Relaxed structures from a DFT study of Ge on In's site at the coherent twin boundary on (111) in InP (F-43m); a rotation twin

They can include metastable forms, forms that only their symmetry keeps from distorting, and reference structures, such as a clean host or a free molecule. Many lattices were held, and may come from another functional. Learned potentials proposed many of the starting structures, and made any amorphous part.

A periodic cell with the fault and a point defect at one site (1 Ge, 119 In and 120 P atoms, charge +1), relaxed in r2SCAN:
240
Lattice="12.6145 -7.283 0 0 14.566 0 0 0 34.3467" pbc="T T T"
In 10.527 -3.65 0.014
In 6.292 3.633 0.014
In 2.102 10.942 0.014
P 10.541 -3.658 2.609
P 6.317 -3.648 2.569
P 4.213 -0.005 2.565
P 8.42 -0.006 2.569
P 12.613 0.014 2.569
P 6.278 3.626 2.609
P 10.501 3.634 2.57
P 2.102 3.653 2.565
P 4.204 7.296 2.569
P 8.397 7.278 2.57
P 12.603 7.277 2.566
P 2.102 10.959 2.608
In 2.102 -1.165 3.436
In 6.319 -1.222 3.411
In 10.523 -1.216 3.428
In 0.041 2.404 3.436
In 4.164 2.405 3.434
In 8.401 2.419 3.428
In 12.612 2.44 3.429
In 2.101 6.086 3.41
In 6.295 6.067 3.428
In 10.497 6.061 3.411
In 4.207 9.723 3.428
In 8.418 9.704 3.429
P 8.447 -4.869 6.006
P 6.324 -1.222 5.987
P 10.544 -1.237 6.006
P 8.371 2.413 6.006
P 6.274 6.046 6.006
P 2.102 6.091 5.987
P 10.493 6.06 5.987
P 0.005 9.752 6.006
P 4.2 9.752 6.006
P 2.102 -1.034 6.064
P 0.154 2.34 6.064
P 4.049 2.34 6.063
In 4.218 -2.381 6.882
In 8.428 -2.436 6.868
Ge 2.101 1.216 6.858
In 6.274 1.181 6.882
In 10.512 1.216 6.862
In 0.046 4.846 6.882
In 4.158 4.846 6.882
In 8.39 4.846 6.868
In 12.6 4.903 6.882
In 2.103 8.519 6.868
In 6.308 8.498 6.862
In 10.545 8.463 6.882
P 2.102 1.215 9.251
P 4.213 -2.427 9.448
P 8.41 -2.427 9.444
P 6.311 1.207 9.448
P 10.512 1.215 9.438
P 0.003 4.865 9.449
P 4.2 4.865 9.448
P 8.407 4.855 9.444
P 12.604 4.856 9.448
P 2.102 8.499 9.444
P 6.307 8.499 9.438
P 10.506 8.49 9.449
In 8.402 -4.851 10.307
In 12.611 -4.853 10.254
In 6.313 -1.216 10.319
In 10.506 -1.209 10.307
In 4.206 2.43 10.254
In 8.415 2.43 10.307
In 12.613 2.422 10.306
In 2.102 6.078 10.319
In 6.311 6.075 10.307
In 10.503 6.065 10.319
In 4.205 9.705 10.306
In 2.101 13.35 10.254
P 2.103 -1.189 12.827
P 0.021 2.417 12.827
P 4.184 2.417 12.828
P 8.413 -4.858 12.873
P 6.311 -1.215 12.882
P 10.518 -1.213 12.873
P 8.406 2.424 12.873
P 12.613 2.433 12.873
P 2.103 6.074 12.882
P 6.302 6.07 12.873
P 10.507 6.067 12.882
P 4.207 9.717 12.872
In 6.312 -3.643 13.74
In 10.527 -3.649 13.712
In -0.001 0 13.723
In 4.204 0.001 13.727
In 8.415 -0.002 13.741
In 2.102 3.642 13.727
In 6.293 3.634 13.712
In 10.507 3.639 13.74
In 0 7.29 13.74
In 4.205 7.29 13.741
In 8.404 7.281 13.74
In 2.103 10.942 13.711
P 6.311 -3.642 16.308
P 10.522 -3.646 16.286
P 0.002 0.001 16.294
P 4.203 0.002 16.296
P 8.412 -0.001 16.308
P 2.103 3.639 16.297
P 6.3 3.637 16.286
P 10.511 3.64 16.308
P 0.001 7.286 16.308
P 4.206 7.286 16.308
P 8.408 7.282 16.308
P 2.104 10.935 16.286
In 10.515 -6.07 17.162
In 4.206 -2.426 17.161
In 8.419 -2.433 17.159
In 2.102 1.213 17.165
In 6.306 1.214 17.161
In 10.513 1.214 17.172
In 0.003 4.855 17.162
In 4.205 4.854 17.162
In 8.403 4.851 17.16
In 2.103 8.507 17.159
In 6.308 8.497 17.172
In 0.001 12.14 17.162
P 10.515 -6.07 19.735
P 4.206 -2.428 19.734
P 8.415 -2.431 19.733
P 2.103 1.213 19.736
P 6.307 1.214 19.734
P 10.514 1.213 19.743
P 0.002 4.854 19.735
P 4.206 4.853 19.734
P 8.407 4.852 19.734
P 2.103 8.501 19.733
P 6.308 8.497 19.743
P 0.002 12.139 19.734
In 8.412 -4.857 20.599
In 2.104 -1.215 20.598
In 6.31 -1.215 20.592
In 10.514 -1.216 20.598
In 0.001 2.427 20.598
In 4.205 2.426 20.598
In 8.41 2.426 20.598
In 2.104 6.071 20.592
In 6.307 6.068 20.598
In 10.511 6.067 20.592
In 0.001 9.712 20.598
In 4.205 9.711 20.598
P 8.412 -4.857 23.173
P 2.104 -1.215 23.172
P 6.309 -1.215 23.167
P 10.514 -1.216 23.172
P 0.002 2.426 23.172
P 4.205 2.425 23.172
P 8.41 2.425 23.172
P 2.104 6.068 23.167
P 6.308 6.067 23.172
P 10.512 6.067 23.168
P 0.001 9.71 23.172
P 4.206 9.71 23.172
In 6.309 -3.642 24.032
In 10.514 -3.644 24.035
In 4.207 -0.003 24.035
In 8.41 -0.003 24.034
In 2.103 3.642 24.035
In 6.307 3.639 24.032
In 10.512 3.641 24.034
In 0.002 7.281 24.032
In 4.205 7.281 24.034
In 8.411 7.28 24.034
In 2.103 10.924 24.035
In -0.001 14.563 24.033
P 6.309 -3.642 26.617
P 10.514 -3.643 26.618
P 4.208 -0.002 26.62
P 8.41 -0.002 26.618
P 2.104 3.642 26.62
P 6.308 3.64 26.616
P 10.513 3.641 26.618
P 0.002 7.281 26.617
P 4.205 7.281 26.618
P 8.411 7.281 26.619
P 2.103 10.924 26.618
P 0 14.564 26.618
In 8.411 -4.856 27.471
In 2.103 -1.215 27.471
In 6.31 -1.217 27.477
In 10.514 -1.215 27.471
In 0.001 2.426 27.472
In 4.207 2.427 27.472
In 8.41 2.427 27.471
In 2.103 6.07 27.477
In 6.308 6.067 27.471
In 10.513 6.067 27.477
In 0.001 9.709 27.471
In 4.206 9.71 27.471
P 10.513 -1.215 30.05
P 8.409 2.427 30.05
P 6.308 6.067 30.05
P 0.001 9.71 30.05
P 4.205 9.71 30.05
P 8.411 -4.856 30.05
P 6.311 -1.217 30.059
P -0.001 2.427 30.051
P 4.206 2.427 30.051
P 2.103 6.072 30.059
P 10.51 6.067 30.058
P 2.103 13.35 30.051
In 10.512 -6.069 30.906
In 8.416 -2.432 30.912
In 2.103 1.213 30.9
In 6.309 1.214 30.906
In 10.512 1.213 30.9
In -0.001 4.855 30.905
In 4.207 4.855 30.906
In 8.405 4.852 30.912
In 2.103 8.502 30.912
In 6.308 8.496 30.9
In 0.001 12.136 30.906
In 4.205 12.136 30.905
P 4.207 -2.43 33.488
P 8.424 -2.437 33.497
P 2.101 1.213 33.482
P 6.311 1.213 33.489
P 10.511 1.213 33.479
P 8.395 4.847 33.496
P -0.001 4.858 33.488
P 4.205 4.859 33.488
P 12.611 4.853 33.489
P 2.101 8.513 33.496
P 6.306 8.497 33.479
P 10.508 8.495 33.489
In 6.313 -3.644 34.334
In 4.206 0 34.325
In 8.415 -0.005 34.335
In 2.103 3.643 34.325
In 10.505 3.638 34.335
In 0 7.289 34.334
In 4.203 7.29 34.335
In 8.403 7.279 34.335
In 12.613 7.282 34.327

A periodic cell with the fault and a point defect at one site (1 Ge, 119 In and 120 P atoms, charge +1), relaxed in r2SCAN:
240
Lattice="12.6145 -7.283 0 0 14.566 0 0 0 34.3467" pbc="T T T"
In 6.306 -3.638 -0.003
In 10.512 -3.642 -0.002
In 10.507 3.64 -0.002
In 0 7.284 -0.003
In 8.404 7.283 -0.002
In 2.099 10.929 -0.002
P 12.613 -7.282 2.573
P 6.309 -3.633 2.581
P 10.517 -3.644 2.582
P 4.205 -0.006 2.565
P 8.411 0.001 2.574
P 2.096 3.647 2.565
P 6.314 3.647 2.565
P 10.507 3.638 2.582
P 0.007 7.282 2.581
P 4.205 7.286 2.573
P 8.403 7.283 2.582
P 2.101 10.933 2.582
In 8.41 -4.854 3.43
In 2.1 -1.204 3.434
In 6.309 -1.204 3.435
In 10.514 -1.213 3.423
In 0.006 2.423 3.434
In 4.205 2.429 3.373
In 8.404 2.423 3.435
In 2.111 6.068 3.435
In 6.299 6.068 3.435
In 10.51 6.069 3.423
In 0 9.712 3.43
In 4.205 9.714 3.423
P 8.412 -4.854 6.012
P 2.105 -1.197 6.023
P 6.308 -1.196 6.024
P 10.514 -1.212 6.003
P 0.017 2.421 6.023
P 4.207 2.428 5.956
P 8.397 2.422 6.024
P 2.118 6.061 6.024
P 6.296 6.06 6.024
P 10.515 6.071 6.003
P 0.002 9.711 6.012
P 4.207 9.711 6.003
In 10.517 -6.069 6.864
In 4.207 -2.428 6.854
In 8.412 -2.423 6.863
In 2.14 1.235 6.869
In 6.274 1.236 6.87
In 10.511 1.213 6.864
In 4.207 4.814 6.871
In 0.001 4.857 6.854
In 8.415 4.858 6.855
In 2.108 8.496 6.863
In 6.307 8.495 6.863
In 0.003 12.142 6.864
P 10.552 -6.057 9.448
P 8.383 -2.403 9.448
P 12.602 -2.419 9.439
P 10.478 1.225 9.448
P 8.429 4.864 9.439
P 2.112 8.458 9.448
P 6.302 8.458 9.448
P 4.208 12.119 9.438
P 0.033 12.164 9.448
P 2.264 1.304 9.506
P 6.155 1.303 9.505
P 4.208 4.673 9.506
In 8.412 -4.856 10.295
In 2.147 -1.201 10.317
In 6.269 -1.202 10.317
In 10.497 -1.206 10.309
Ge 4.21 2.427 10.301
In 0.036 2.456 10.317
In 8.38 2.456 10.317
In 2.096 6.026 10.317
In 6.319 6.026 10.317
In 10.532 6.079 10.309
In 0.002 9.71 10.295
In 4.206 9.69 10.309
P 4.207 2.426 12.68
P 8.413 -4.856 12.866
P 12.613 -4.863 12.877
P 6.319 -1.215 12.877
P 10.517 -1.216 12.876
P 8.418 2.42 12.877
P 2.11 6.076 12.877
P 6.307 6.076 12.877
P 10.514 6.068 12.877
P 0.003 9.71 12.866
P 4.208 9.712 12.876
P 2.097 13.35 12.877
In 10.508 -3.641 13.738
In 4.208 -0.006 13.686
In 8.42 -0.005 13.747
In 2.101 3.643 13.686
In 6.314 3.642 13.685
In 10.522 3.642 13.739
In -0.001 7.287 13.738
In 4.208 7.291 13.747
In 8.417 7.287 13.739
In 12.61 7.278 13.748
In 2.103 10.917 13.739
In 6.313 10.917 13.738
P 6.312 -3.638 16.305
P 10.517 -3.647 16.305
P 4.207 0.023 16.26
P 8.415 -0.003 16.311
P 2.126 3.628 16.26
P 6.289 3.628 16.26
P 10.512 3.636 16.305
P 0.008 7.281 16.305
P 4.207 7.285 16.311
P 8.407 7.282 16.305
P 2.102 10.927 16.305
P -0.001 14.563 16.312
In 4.207 -2.412 17.144
In 0.017 4.845 17.144
In 8.398 4.846 17.143
In 8.416 -2.431 17.172
In 2.105 1.213 17.159
In 6.309 1.213 17.159
In 10.518 1.209 17.172
In 4.207 4.853 17.159
In 12.612 4.852 17.173
In 2.105 8.5 17.172
In 6.308 8.501 17.172
In 10.51 8.492 17.173
P 4.205 -2.419 19.719
P 8.412 -2.43 19.741
P 2.104 1.214 19.729
P 6.305 1.214 19.729
P 10.514 1.211 19.741
P 0.009 4.849 19.718
P 8.401 4.849 19.718
P 4.205 4.851 19.729
P 12.612 4.854 19.741
P 2.103 8.498 19.741
P 6.307 8.498 19.741
P 10.511 8.494 19.741
In 2.103 -1.214 20.595
In 6.307 -1.213 20.595
In 10.521 -1.221 20.592
In 0.001 2.426 20.595
In 4.204 2.426 20.598
In 8.408 2.425 20.595
In 2.104 6.067 20.595
In 6.306 6.067 20.594
In 10.503 6.062 20.592
In 0 9.71 20.604
In 4.204 9.719 20.592
In 8.41 9.709 20.604
P 2.101 -1.214 23.167
P 6.305 -1.214 23.167
P 10.514 -1.218 23.165
P -0.001 2.427 23.167
P 4.203 2.427 23.169
P 8.407 2.426 23.167
P 12.613 2.427 23.174
P 2.101 6.067 23.167
P 6.305 6.067 23.167
P 10.506 6.066 23.166
P 4.203 9.714 23.165
P 8.408 9.709 23.174
In 6.305 -3.641 24.034
In 10.512 -3.643 24.036
In 4.203 -0.001 24.036
In 8.41 -0.003 24.03
In 2.101 3.64 24.036
In 6.305 3.64 24.034
In 10.508 3.64 24.036
In -0.001 7.281 24.034
In 4.203 7.285 24.03
In 8.406 7.281 24.036
In 12.61 7.28 24.028
In 2.101 10.925 24.036
P 10.509 -3.642 26.617
P 4.202 0 26.617
P 8.407 0 26.612
P 12.612 0 26.615
P 2.099 3.642 26.617
P 6.305 3.642 26.615
P 10.509 3.642 26.617
P 4.202 7.284 26.612
P 8.407 7.283 26.617
P 12.611 7.283 26.611
P 2.1 10.925 26.617
P 6.304 10.925 26.616
In 12.611 -4.857 27.473
In 6.305 -1.214 27.473
In 10.509 -1.213 27.473
In 4.203 2.428 27.472
In 8.407 2.427 27.473
In 12.612 2.427 27.473
In 2.1 6.07 27.473
In 6.304 6.07 27.473
In 10.51 6.07 27.473
In 4.202 9.71 27.473
In 8.406 9.711 27.473
In 2.098 13.353 27.473
P 6.305 -1.214 30.05
P 10.507 -1.212 30.05
P 4.202 2.428 30.049
P 8.407 2.428 30.05
P 2.099 6.071 30.05
P 6.304 6.071 30.05
P 10.511 6.071 30.05
P 4.202 9.709 30.049
P 2.098 13.352 30.05
P 8.406 -4.855 30.051
P 12.61 -4.855 30.05
P 12.611 2.428 30.051
In 8.407 -2.428 30.909
In 12.61 -2.426 30.903
In 2.099 1.214 30.904
In 6.305 1.215 30.904
In 10.51 1.215 30.909
In 4.202 4.856 30.904
In 8.408 4.857 30.903
In 12.611 4.855 30.909
In 2.099 8.498 30.909
In 6.305 8.498 30.908
In 10.508 8.498 30.909
In 4.202 12.137 30.903
P 8.409 -2.428 33.489
P 12.608 -2.424 33.483
P 2.1 1.215 33.483
P 6.304 1.215 33.483
P 10.511 1.214 33.489
P 4.202 4.856 33.483
P 8.41 4.858 33.483
P 12.61 4.855 33.489
P 2.1 8.5 33.489
P 6.305 8.5 33.489
P 10.507 8.497 33.489
P 4.203 12.135 33.483
In 12.613 -7.282 34.337
In 4.202 -0.004 34.33
In 8.406 0.001 34.337
In 2.096 3.645 34.33
In 6.308 3.645 34.331
In 4.202 7.284 34.338

A periodic cell with the fault and a point defect at one site (1 Ge, 119 In and 120 P atoms, charge +1), relaxed in r2SCAN:
240
Lattice="12.6145 -7.283 0 0 14.566 0 0 0 34.3467" pbc="T T T"
In 4.206 0.049 0.004
In 2.144 3.619 0.004
In 6.266 3.619 0.005
P 10.548 -3.657 2.572
P 6.304 -3.603 2.573
P 8.426 -0.008 2.558
P 4.206 0.178 2.633
P 2.257 3.555 2.633
P 6.155 3.554 2.634
P 10.478 3.627 2.572
P 0.031 7.262 2.573
P 4.205 7.302 2.558
P 8.38 7.261 2.572
P 12.6 7.275 2.559
P 2.107 10.964 2.572
In 8.411 -4.855 3.428
In 2.094 -1.17 3.444
In 6.319 -1.171 3.444
In 10.531 -1.224 3.428
In 0.033 2.399 3.444
Ge 4.205 2.429 3.432
In 8.38 2.399 3.443
In 2.145 6.059 3.444
In 6.266 6.058 3.443
In 10.496 6.06 3.429
In 0.001 9.712 3.428
In 4.206 9.733 3.428
P 4.205 2.428 5.813
P 8.41 -4.856 5.997
P 12.608 -4.85 6.003
P 6.307 -1.223 6.003
P 10.512 -1.214 5.996
P 8.417 2.432 6.002
P 2.095 6.072 6.003
P 6.315 6.072 6.002
P 10.513 6.069 5.996
P 0.001 9.71 5.997
P 4.206 9.71 5.996
P 2.104 13.344 6.002
In 2.098 1.211 6.817
In 6.313 1.21 6.817
In 4.205 4.862 6.817
In 8.419 -2.431 6.87
In 12.608 -2.424 6.873
In 10.52 1.209 6.87
In 8.417 4.859 6.871
In 12.608 4.852 6.87
In 2.104 8.505 6.87
In 6.307 8.505 6.87
In 10.506 8.492 6.87
In 4.206 12.13 6.872
P 10.514 -6.071 9.442
P 8.409 -2.428 9.442
P 12.612 -2.428 9.442
P 2.119 1.222 9.398
P 6.29 1.222 9.398
P 10.511 1.212 9.442
P 4.204 4.834 9.398
P 8.411 4.855 9.441
P 2.103 8.494 9.442
P 6.307 8.494 9.442
P 0.001 12.138 9.442
P 4.205 12.134 9.442
In 2.105 -1.206 10.287
In 6.304 -1.206 10.287
In 10.51 -1.215 10.306
In 0.01 2.423 10.287
In 4.204 2.426 10.306
In 8.4 2.423 10.287
In 2.109 6.061 10.287
In 6.3 6.061 10.287
In 10.513 6.068 10.306
In -0.001 9.709 10.305
In 4.204 9.707 10.306
In 8.41 9.709 10.305
P 2.102 -1.21 12.859
P 6.308 -1.209 12.858
P 10.514 -1.217 12.874
P 0.005 2.423 12.859
P 4.205 2.426 12.87
P 8.405 2.422 12.859
P 2.109 6.064 12.859
P 6.302 6.065 12.859
P 10.511 6.066 12.873
P 0 9.709 12.872
P 4.205 9.71 12.873
P 8.41 9.709 12.872
In 6.308 -3.637 13.726
In 10.516 -3.647 13.729
In 4.205 -0.003 13.73
In 8.41 -0.002 13.732
In 2.101 3.64 13.731
In 6.309 3.641 13.728
In 10.508 3.636 13.729
In 0.006 7.279 13.726
In 4.205 7.281 13.732
In 8.405 7.279 13.729
In 2.102 10.928 13.728
In 0 14.564 13.73
P 6.307 -3.64 16.299
P 10.515 -3.644 16.302
P 4.205 -0.001 16.302
P 8.409 -0.001 16.303
P 2.103 3.64 16.303
P 6.307 3.64 16.301
P 10.51 3.639 16.302
P 0.002 7.28 16.3
P 4.205 7.282 16.303
P 8.407 7.28 16.302
P 2.103 10.926 16.301
P 0 14.564 16.302
In 4.205 -2.428 17.165
In 8.41 -2.43 17.161
In 2.101 1.212 17.164
In 6.307 1.213 17.163
In 10.514 1.211 17.161
In 0.001 4.854 17.165
In 4.205 4.854 17.163
In 8.408 4.853 17.165
In 12.613 4.854 17.161
In 2.102 8.497 17.161
In 6.307 8.498 17.162
In 10.511 8.494 17.162
P 10.512 -6.07 19.737
P 4.205 -2.428 19.74
P 8.41 -2.429 19.737
P 2.102 1.213 19.739
P 6.307 1.214 19.738
P 10.513 1.213 19.737
P 0.001 4.855 19.74
P 4.205 4.854 19.738
P 8.409 4.854 19.74
P 2.102 8.497 19.737
P 6.307 8.497 19.737
P -0.001 12.138 19.737
In 8.41 -4.856 20.597
In 2.102 -1.215 20.597
In 6.308 -1.213 20.597
In 10.511 -1.214 20.596
In -0.001 2.427 20.597
In 4.204 2.427 20.598
In 8.41 2.426 20.597
In 2.104 6.069 20.597
In 6.306 6.07 20.597
In 10.512 6.068 20.596
In 0 9.711 20.597
In 4.204 9.71 20.596
P 8.41 -4.856 23.174
P 2.101 -1.213 23.174
P 6.309 -1.212 23.174
P 10.511 -1.214 23.173
P 0 2.426 23.174
P 4.204 2.427 23.175
P 8.41 2.426 23.174
P 2.104 6.07 23.175
P 6.305 6.071 23.175
P 10.512 6.069 23.173
P 0 9.711 23.174
P 4.204 9.71 23.173
In 6.306 -3.641 24.031
In 10.512 -3.641 24.034
In 4.204 -0.001 24.034
In 8.411 0 24.04
In 2.101 3.642 24.034
In 6.307 3.642 24.032
In 10.511 3.642 24.033
In 0 7.282 24.031
In 4.204 7.285 24.041
In 8.409 7.282 24.033
In 12.613 7.282 24.038
In 2.103 10.925 24.033
P 6.307 -3.64 26.618
P 10.513 -3.64 26.62
P 4.205 0 26.621
P 8.414 -0.001 26.628
P 2.102 3.643 26.621
P 6.308 3.643 26.619
P 10.512 3.643 26.619
P 0 7.284 26.618
P 4.205 7.289 26.629
P 8.409 7.284 26.619
P 12.611 7.282 26.626
P 2.103 10.926 26.62
In 8.41 -4.854 27.468
In 2.103 -1.213 27.473
In 6.308 -1.214 27.473
In 10.519 -1.215 27.48
In 0 2.429 27.473
In 4.206 2.429 27.467
In 8.41 2.43 27.473
In 2.101 6.071 27.473
In 6.308 6.07 27.473
In 10.507 6.068 27.48
In 0 9.711 27.467
In 4.206 9.719 27.48
P 8.41 -4.854 30.047
P 4.205 2.429 30.049
P 0 9.712 30.047
P 12.611 -4.855 30.056
P 6.31 -1.214 30.056
P 10.527 -1.22 30.064
P 8.413 2.428 30.056
P 2.102 6.074 30.056
P 6.308 6.074 30.056
P 10.498 6.062 30.064
P 4.205 9.729 30.064
P 2.1 13.351 30.056
In 4.206 -2.408 30.929
In 8.417 -2.428 30.902
In 2.102 1.215 30.894
In 6.309 1.215 30.894
In 10.517 1.211 30.902
In 0.015 4.848 30.929
In 8.395 4.848 30.928
In 4.205 4.858 30.894
In 12.609 4.855 30.902
In 2.104 8.505 30.902
In 6.306 8.505 30.902
In 10.507 8.494 30.902
P 4.205 -2.393 33.523
P 8.421 -2.433 33.483
P 2.093 1.21 33.48
P 6.317 1.21 33.48
P 10.523 1.209 33.483
P 0.029 4.84 33.523
P 8.381 4.84 33.523
P 4.205 4.868 33.48
P 12.604 4.851 33.483
P 2.102 8.511 33.483
P 6.307 8.51 33.483
P 10.501 8.491 33.483
In 6.311 -3.629 34.341
In 10.52 -3.649 34.341
In 8.423 -0.006 34.327
In 10.504 3.634 34.341
In 0.012 7.282 34.341
In 4.204 7.3 34.327
In 8.398 7.282 34.341
In 12.602 7.277 34.328
In 2.099 10.938 34.341

A periodic cell with the fault and a point defect at one site (1 Ge, 119 In and 120 P atoms, charge +1), relaxed in r2SCAN:
240
Lattice="12.6145 -7.283 0 0 14.566 0 0 0 34.3467" pbc="T T T"
In 8.41 0.001 0.001
In 4.205 7.283 0.001
P 6.307 -3.64 2.572
P 10.511 -3.64 2.569
P 0.001 0.001 2.57
P 4.206 0.002 2.57
P 8.41 0.001 2.583
P 2.104 3.643 2.57
P 6.309 3.643 2.572
P 10.513 3.641 2.57
P 0.001 7.283 2.572
P 4.206 7.284 2.583
P 8.41 7.285 2.57
P 2.103 10.924 2.57
In 8.41 -4.854 3.423
In 2.105 -1.214 3.419
In 6.304 -1.214 3.431
In 10.516 -1.215 3.43
In 0.001 2.43 3.418
In 4.206 2.429 3.423
In 8.411 2.432 3.431
In 2.101 6.068 3.43
In 6.312 6.069 3.43
In 10.512 6.069 3.419
In 0.001 9.711 3.423
In 4.205 9.715 3.43
P 8.408 -4.852 6.004
P 2.102 -1.212 6
P 6.299 -1.214 6.014
P 10.519 -1.22 6.013
P 0.001 2.427 6
P 4.208 2.431 6.004
P 8.414 2.438 6.014
P 2.097 6.063 6.014
P 6.318 6.069 6.014
P 10.515 6.071 6
P 0.001 9.709 6.004
P 4.202 9.721 6.013
In 10.512 -6.068 6.848
In 2.104 1.216 6.848
In 0.001 12.139 6.848
In 4.193 -2.419 6.884
In 8.407 -2.424 6.859
In 6.312 1.217 6.859
In 10.513 1.211 6.859
In 0.001 4.842 6.884
In 4.21 4.859 6.859
In 8.424 4.864 6.884
In 2.104 8.494 6.859
In 6.304 8.5 6.859
P 10.502 -6.062 9.441
P 8.398 -2.422 9.447
P 2.114 1.221 9.441
P 6.318 1.222 9.447
P 10.514 1.202 9.447
P 4.217 4.861 9.447
P 2.102 8.485 9.447
P 6.298 8.505 9.447
P 0.001 12.127 9.441
P 4.175 -2.41 9.485
P 0.001 4.821 9.485
P 8.44 4.873 9.485
In 8.397 -4.847 10.291
In 2.061 -1.189 10.309
In 6.299 -1.204 10.302
In 10.508 -1.226 10.301
In 0 2.379 10.31
In 4.219 2.436 10.291
In 8.423 2.431 10.302
In 2.107 6.057 10.302
In 6.317 6.079 10.302
In 10.555 6.094 10.309
In 0.001 9.696 10.291
In 4.193 9.714 10.301
P 8.396 -4.847 12.867
P 10.517 -1.252 12.879
P 6.272 -1.198 12.879
P 1.949 -1.125 12.938
P 0.001 2.249 12.938
P 4.22 2.436 12.867
P 8.441 2.451 12.879
P 2.098 6.03 12.879
P 6.344 6.085 12.879
P 10.666 6.158 12.938
P 0.001 9.694 12.867
P 4.174 9.734 12.879
In 6.29 -3.631 13.737
In 8.41 0 13.732
In 6.325 3.652 13.737
In 0 7.262 13.737
In 4.205 7.283 13.732
Ge 0 14.564 13.734
In 10.503 -3.684 13.752
In 4.173 0.029 13.752
In 2.112 3.599 13.752
In 10.554 3.655 13.752
In 8.442 7.312 13.752
In 2.061 10.938 13.752
P 0 0 16.116
P 6.309 -3.643 16.306
P 10.515 -3.634 16.311
P 4.21 -0.007 16.312
P 8.41 0 16.302
P 2.1 3.649 16.311
P 6.306 3.64 16.306
P 10.504 3.64 16.312
P 0 7.284 16.306
P 4.205 7.282 16.302
P 8.404 7.276 16.312
P 2.111 10.922 16.312
In 10.508 -6.067 17.12
In 2.106 1.216 17.12
In 0 12.133 17.12
In 4.212 -2.433 17.18
In 8.403 -2.424 17.172
In 6.314 1.216 17.172
In 10.511 1.206 17.172
In 0 4.864 17.179
In 4.211 4.859 17.172
In 8.402 4.85 17.179
In 2.103 8.489 17.173
In 6.3 8.499 17.172
P 8.413 -2.429 19.739
P 2.081 1.2 19.695
P 6.304 1.209 19.739
P 10.51 1.217 19.739
P -0.001 4.858 19.744
P 4.2 4.853 19.739
P 8.406 4.852 19.744
P 2.103 8.5 19.739
P 6.31 8.492 19.739
P 10.532 8.484 19.695
P 4.207 12.135 19.745
P -0.001 12.162 19.695
In 6.31 -1.217 20.606
In 10.511 -1.21 20.605
In -0.001 2.427 20.592
In 4.189 2.418 20.578
In 8.405 2.424 20.606
In 2.101 6.072 20.606
In 6.302 6.065 20.605
In 10.51 6.068 20.592
In -0.001 9.727 20.579
In 4.208 9.707 20.605
In 8.424 9.701 20.579
In 2.102 13.351 20.593
P 12.613 -4.859 23.162
P 6.307 -1.216 23.173
P 10.511 -1.214 23.173
P 4.194 2.421 23.153
P 8.406 2.425 23.173
P 12.613 2.436 23.153
P 2.101 6.069 23.173
P 6.304 6.067 23.173
P 10.512 6.068 23.162
P 4.205 9.708 23.173
P 8.417 9.704 23.153
P 2.099 13.351 23.162
In 10.512 -3.645 24.033
In 4.201 -0.002 24.033
In 8.408 -0.002 24.041
In 12.613 0.007 24.029
In 2.099 3.638 24.033
In 6.298 3.635 24.028
In 10.51 3.641 24.034
In 4.203 7.281 24.041
In 8.41 7.28 24.033
In 12.613 7.281 24.033
In 2.1 10.924 24.033
In 6.313 10.918 24.029
P 10.511 -3.643 26.612
P 4.203 -0.001 26.612
P 8.408 -0.001 26.618
P 2.101 3.64 26.612
P 6.303 3.638 26.609
P 10.511 3.641 26.613
P -0.001 7.286 26.609
P 4.204 7.282 26.618
P 8.409 7.282 26.612
P 12.613 7.282 26.612
P 2.101 10.924 26.613
P 6.31 10.921 26.609
In 8.41 -4.857 27.475
In 6.306 -1.217 27.471
In 10.513 -1.214 27.471
In -0.001 2.426 27.472
In 4.203 2.426 27.475
In 8.407 2.429 27.471
In 2.099 6.069 27.471
In 6.307 6.066 27.471
In 10.511 6.068 27.473
In -0.001 9.711 27.475
In 4.206 9.711 27.472
In 2.101 13.351 27.472
P 8.408 -4.855 30.049
P 2.101 -1.214 30.047
P 6.306 -1.215 30.046
P 10.512 -1.215 30.046
P -0.001 2.427 30.047
P 4.205 2.428 30.049
P 8.409 2.428 30.046
P 2.101 6.068 30.046
P 6.307 6.068 30.046
P 10.511 6.069 30.047
P -0.001 9.709 30.05
P 4.204 9.711 30.046
In 10.512 -6.069 30.905
In 4.204 -2.428 30.905
In 8.409 -2.426 30.906
In 2.102 1.213 30.905
In 6.308 1.213 30.906
In 10.51 1.213 30.906
In -0.001 4.855 30.905
In 4.205 4.856 30.906
In 8.409 4.855 30.905
In 2.103 8.495 30.906
In 6.305 8.496 30.906
In -0.001 12.138 30.905
P 10.512 -6.069 33.482
P 4.205 -2.427 33.482
P 8.409 -2.425 33.484
P 2.103 1.214 33.482
P 6.309 1.214 33.484
P 10.511 1.213 33.484
P 0 4.856 33.482
P 4.206 4.858 33.484
P 8.41 4.856 33.482
P 2.104 8.496 33.484
P 6.305 8.497 33.484
P 0 12.138 33.482
In 6.307 -3.641 34.338
In 10.512 -3.64 34.336
In 0 0 34.337
In 4.206 0.001 34.337
In 2.103 3.643 34.336
In 6.308 3.642 34.338
In 10.512 3.641 34.337
In 0 7.283 34.338
In 8.409 7.284 34.337
In 2.103 10.924 34.337
